Relaxed surfaces of MgSn2Sb2 (R-3m)

Miller indices refer to the conventional cell with roughly a = 4.3 Å, c = 26.4 Å. A slab's termination, or an adsorbate's site, needn't be the most stable one. Unless it was free, the lattice is the bulk crystal's, which may come from another functional.

A (01-15) slab (5 Mg, 10 Sb and 10 Sn atoms), relaxed in r2SCAN+rVV10:
25
Lattice="4.2931 0 0 2.1465 10.7278 0 0 0 26.6547" pbc="T T F"
Sb 4.294 0.02 6.815
Sb 4.293 4.164 7.118
Sn 4.295 8.772 7.348
Mg 2.148 1.96 7.444
Sn 2.146 6.15 7.425
Mg 4.294 0.074 9.706
Sn 4.296 4.119 10.044
Sb 4.294 8.689 10.32
Sb 2.149 2.086 10.4
Sn 2.147 6.666 10.398
Sn 2.147 1.987 13.313
Sn 4.292 4.426 13.341
Sb 2.146 6.428 13.277
Mg 4.293 8.57 13.327
Sb 2.147 10.712 13.377
Sb 4.291 4.327 16.255
Sb 4.292 8.451 16.334
Sn 2.146 10.474 16.257
Sn 2.144 2.294 16.611
Mg 2.145 6.339 16.948
Sn 4.293 0.263 19.23
Mg 4.291 4.453 19.211
Sn 4.292 8.369 19.306
Sb 2.146 2.249 19.536
Sb 2.146 6.392 19.84

A (0001) slab (2 Mg, 4 Sb and 4 Sn atoms), relaxed in r2SCAN+rVV10:
10
Lattice="4.2931 0 0 -2.1465 3.7179 0 0 0 29.7457" pbc="T T F"
Sn 0 0 7.112
Sb 2.147 1.239 8.724
Mg 0 2.479 10.446
Sb 0 0 12.228
Sn 2.147 1.239 13.81
Sn 0 2.479 15.936
Sb 0 0 17.518
Mg 2.147 1.239 19.3
Sb 0 2.479 21.022
Sn 0 0 22.633

A (01-18) slab (6 Mg, 12 Sb and 12 Sn atoms), relaxed in r2SCAN+rVV10:
30
Lattice="4.2931 0 0 0 13.2282 0 0 0 28.3428" pbc="T T F"
Sb 2.147 5.674 7.122
Sn 0 3.644 7.212
Mg 0 7.387 8.187
Sb 2.147 9.645 8.337
Sn 0 11.52 9.067
Sn 2.147 0.871 9.567
Mg 2.147 5.006 9.917
Sb 0 2.864 10.116
Sb 0 6.846 11.068
Sn 2.147 8.895 11.159
Sn 0 11.251 12.056
Sb 2.147 0.01 12.375
Mg 0 2.072 12.968
Sb 2.147 4.141 13.517
Sn 0 6.108 13.891
Sn 2.147 8.497 14.452
Sb 0 10.464 14.826
Mg 2.147 12.533 15.375
Sb 0 1.367 15.968
Sn 2.147 3.354 16.287
Sn 0 5.71 17.184
Sb 2.147 7.759 17.275
Sb 2.147 11.741 18.227
Mg 0 9.599 18.425
Sn 0 0.506 18.776
Sn 2.147 3.085 19.276
Sb 0 4.961 20.006
Mg 2.147 7.218 20.156
Sn 2.147 10.962 21.131
Sb 0 8.932 21.22

A (0 1 -1 11) slab (6 Mg, 12 Sb and 12 Sn atoms), relaxed in r2SCAN+rVV10 with the first 14 atoms held:
30
Lattice="4.2931 0 0 2.1465 16.2028 0 0 0 27.2986" pbc="T T F"
Sn 2.147 12.877 11.179
Sb 4.293 5.673 11.429
Sb 4.293 14.782 11.85
Sn 2.147 7.578 12.101
Mg 4.293 0.562 12.645
Sn 4.293 9.749 13.188
Sb 2.147 2.545 13.439
Sb 2.147 11.654 13.86
Sn 4.293 4.45 14.11
Mg 4.293 13.637 14.654
Sn 2.147 6.621 15.198
Sb 2.147 15.62 15.448
Sb 4.293 8.526 15.869
Sn 2.147 1.322 16.12
Sn 4.293 2.997 7.212
Sb 2.147 4.96 7.642
Mg 4.293 6.655 8.693
Sn 4.293 16.023 9.167
Sb 2.147 8.766 9.396
Sb 4.293 1.697 9.915
Mg 2.147 3.805 10.283
Sn 4.293 10.547 10.291
Sn 4.293 3.652 17.007
Mg 2.147 10.394 17.016
Sb 4.293 12.502 17.383
Sb 2.147 5.433 17.903
Sn 2.147 14.378 18.131
Mg 4.293 7.544 18.606
Sb 2.147 9.239 19.657
Sn 4.293 11.202 20.086
